Relaxed surfaces of Ca5Au4 (P21/c)

Miller indices refer to the conventional cell with roughly a = 8.0 Å, b = 8.0 Å, c = 7.7 Å, beta = 109.2°. A slab's termination, or an adsorbate's site, needn't be the most stable one. Unless it was free, the lattice is the bulk crystal's, which may come from another functional.

A (100) slab (16 Au and 20 Ca atoms), relaxed in r2SCAN:
36
Lattice="7.722 0 0 0 8.0402 0 0 0 28.9637" pbc="T T F"
Au 3.865 4.023 7.781
Au 0.004 8.037 7.781
Ca 5.195 1.412 8.6
Ca 1.334 2.608 8.6
Ca 6.392 5.443 8.608
Ca 2.531 6.618 8.608
Au 2.876 0.999 10.594
Au 6.737 3.021 10.594
Ca 3.868 4.059 10.722
Au 0.961 5.077 10.679
Au 4.822 6.983 10.679
Ca 0.007 8.001 10.722
Ca 5.132 1.376 12.637
Ca 1.271 2.644 12.637
Ca 6.369 5.454 12.991
Ca 2.508 6.606 12.991
Au 7.718 0.242 13.852
Au 3.856 3.778 13.852
Au 1.221 4.262 15.111
Au 5.082 7.798 15.111
Ca 2.569 1.434 15.973
Ca 6.431 2.586 15.973
Ca 3.806 5.396 16.327
Ca 7.667 6.664 16.327
Ca 5.071 0.039 18.242
Ca 1.21 3.981 18.242
Au 0.256 1.057 18.284
Au 4.117 2.963 18.284
Au 6.062 5.019 18.369
Au 2.201 7.041 18.369
Ca 2.546 1.422 20.356
Ca 6.407 2.598 20.356
Ca 3.744 5.432 20.364
Ca 7.605 6.628 20.364
Au 5.074 0.003 21.183
Au 1.213 4.017 21.183

A (001) slab (32 Au and 40 Ca atoms), relaxed in r2SCAN:
72
Lattice="8.0396 0 0 0 16.0803 0 0 0 29.6047" pbc="T T F"
Ca 1.734 3.629 7.496
Ca 6.577 6.467 8.231
Ca 6.643 14.749 8.269
Au 0.657 8.811 8.402
Au 0.784 0.996 8.559
Au 4.232 4.443 8.967
Au 4.495 12.654 9.016
Ca 6.435 2.58 9.22
Ca 2.63 6.803 9.189
Ca 6.563 10.655 9.2
Ca 2.549 14.786 9.2
Au 0.354 4.903 9.98
Au 5.084 8.214 10.228
Au 0.181 13.117 10.195
Au 5.021 0.12 10.302
Ca 2.506 10.635 10.32
Ca 2.618 2.482 10.704
Ca 7.988 8.007 11.146
Ca 7.993 16.066 11.246
Ca 5.376 5.41 11.671
Ca 5.368 13.434 11.723
Au 7.768 2.978 12.003
Au 2.897 7.873 12.047
Au 7.773 10.975 11.999
Au 2.933 15.801 12.197
Ca 1.431 5.391 12.861
Ca 1.417 13.36 12.939
Ca 5.314 1.389 13.003
Ca 5.279 9.443 12.954
Au 3.785 3.804 13.794
Au 6.998 6.993 13.869
Au 3.794 11.828 13.903
Au 6.972 14.994 13.899
Ca 1.367 9.49 14.215
Ca 1.38 1.442 14.284
Ca 6.788 4.038 14.774
Ca 6.751 12.042 14.831
Ca 4.12 14.638 15.321
Ca 4.133 6.59 15.39
Au 6.567 1.086 15.705
Au 1.706 4.252 15.702
Au 6.542 9.088 15.736
Au 1.714 12.276 15.811
Ca 0.186 14.691 16.602
Ca 4.082 2.721 16.666
Ca 0.221 6.637 16.651
Ca 4.069 10.69 16.744
Au 2.567 0.28 17.408
Au 5.766 5.106 17.606
Au 2.603 8.208 17.558
Au 5.771 13.103 17.601
Ca 0.132 2.647 17.881
Ca 0.124 10.67 17.934
Ca 5.546 0.014 18.359
Ca 5.551 8.073 18.459
Ca 2.882 13.599 18.901
Ca 2.994 5.445 19.284
Au 0.479 15.961 19.303
Au 5.319 2.964 19.41
Au 0.416 7.867 19.377
Au 5.145 11.177 19.625
Ca 2.951 1.294 20.404
Ca 6.977 5.425 20.405
Ca 2.869 9.277 20.415
Ca 7.104 13.5 20.385
Au 1.005 3.427 20.589
Au 1.268 11.638 20.638
Au 4.716 15.084 21.046
Au 4.842 7.269 21.203
Ca 6.896 1.331 21.336
Ca 6.962 9.613 21.374
Ca 3.766 12.451 22.109

A (102) slab (32 Au and 40 Ca atoms), relaxed in r2SCAN:
72
Lattice="8.0402 0 0 0 19.9963 0 0 0 25.5562" pbc="T T F"
Ca 1.366 8.257 7.532
Ca 2.654 18.255 7.532
Au 2.775 5.648 7.695
Au 1.245 15.646 7.695
Au 0.604 0.174 8.084
Ca 2.64 2.515 8.063
Au 3.416 10.172 8.084
Ca 1.38 12.513 8.063
Ca 7.853 5.035 8.191
Ca 4.208 15.033 8.191
Ca 5.181 7.745 8.938
Ca 6.879 17.743 8.938
Ca 6.447 1.823 9.022
Ca 5.613 11.821 9.022
Au 4.94 4.5 9.062
Au 7.12 14.499 9.062
Au 4.065 0.149 9.39
Au 7.995 10.148 9.39
Au 8.027 7.398 10.056
Au 4.033 17.397 10.056
Au 0.863 3.122 10.416
Au 3.157 13.12 10.416
Ca 2.434 5.737 10.592
Ca 1.586 15.735 10.592
Ca 2.639 9.911 10.897
Ca 1.381 19.91 10.897
Ca 3.914 2.568 11.372
Ca 0.106 12.566 11.372
Ca 6.505 5.156 11.599
Ca 5.556 15.154 11.599
Au 6.883 1.937 12.031
Ca 6.79 9.29 12.041
Au 5.177 11.935 12.031
Ca 5.27 19.288 12.041
Au 4.311 7.539 12.147
Au 7.749 17.537 12.147
Au 3.729 4.972 13.409
Au 0.291 14.97 13.409
Au 2.863 0.576 13.525
Ca 1.25 3.22 13.515
Au 1.157 10.574 13.525
Ca 2.77 13.218 13.515
Ca 1.536 7.354 13.957
Ca 2.484 17.352 13.957
Ca 4.126 9.943 14.184
Ca 7.934 19.941 14.184
Ca 5.401 2.599 14.659
Ca 6.659 12.597 14.659
Ca 5.606 6.773 14.964
Ca 6.454 16.772 14.964
Au 7.177 9.389 15.14
Au 4.883 19.387 15.14
Au 0.013 5.112 15.5
Au 4.007 15.11 15.5
Au 0.045 2.363 16.166
Au 3.975 12.361 16.166
Ca 2.427 0.689 16.534
Au 3.1 8.01 16.494
Ca 1.593 10.688 16.534
Au 0.92 18.008 16.494
Ca 2.859 4.766 16.618
Ca 1.161 14.764 16.618
Ca 0.187 7.476 17.365
Ca 3.833 17.474 17.365
Au 4.624 2.338 17.472
Ca 5.4 9.995 17.494
Au 7.436 12.336 17.472
Ca 6.66 19.993 17.494
Au 5.265 6.863 17.861
Au 6.795 16.861 17.861
Ca 6.674 4.254 18.024
Ca 5.386 14.252 18.024

A (110) slab (16 Au and 20 Ca atoms), relaxed in r2SCAN with the first 18 atoms held:
36
Lattice="7.722 0 0 2.6445 11.0583 0 0 0 24.8076" pbc="T T F"
Au 9.406 7.438 10.187
Ca 9.097 10.473 10.512
Ca 7.775 4.877 10.583
Au 2.638 3.22 10.708
Ca 6.505 8.135 10.982
Au 7.728 1.993 11.256
Ca 2.591 0.336 11.381
Ca 3.914 5.798 11.453
Au 3.605 8.833 11.777
Ca 5.213 2.645 13.03
Au 6.499 5.768 13.114
Au 7.466 10.224 13.091
Ca 0 0 13.742
Ca 9.015 7.576 13.664
Ca 1.352 3.482 13.821
Au 2.901 0.834 14.393
Au 3.867 5.291 14.37
Ca 5.154 8.413 14.454
Au 7.51 4.454 7.742
Ca 7.734 7.895 7.724
Au 9.235 10.806 7.736
Ca 2.675 5.221 8.139
Ca 1.162 1.734 8.329
Ca 3.918 8.824 8.552
Au 5.484 6.096 8.844
Au 6.497 10.565 8.79
Ca 5.225 2.527 9.032
Au 6.715 2.2 15.658
Ca 6.484 5.258 16.043
Au 2.577 9.105 15.998
Ca 7.753 10.727 16.13
Au 7.727 7.826 16.295
Ca 3.865 2.954 16.4
Au 1.091 3.601 16.913
Ca 2.497 6.257 16.933
Ca 1.19 0.551 16.977
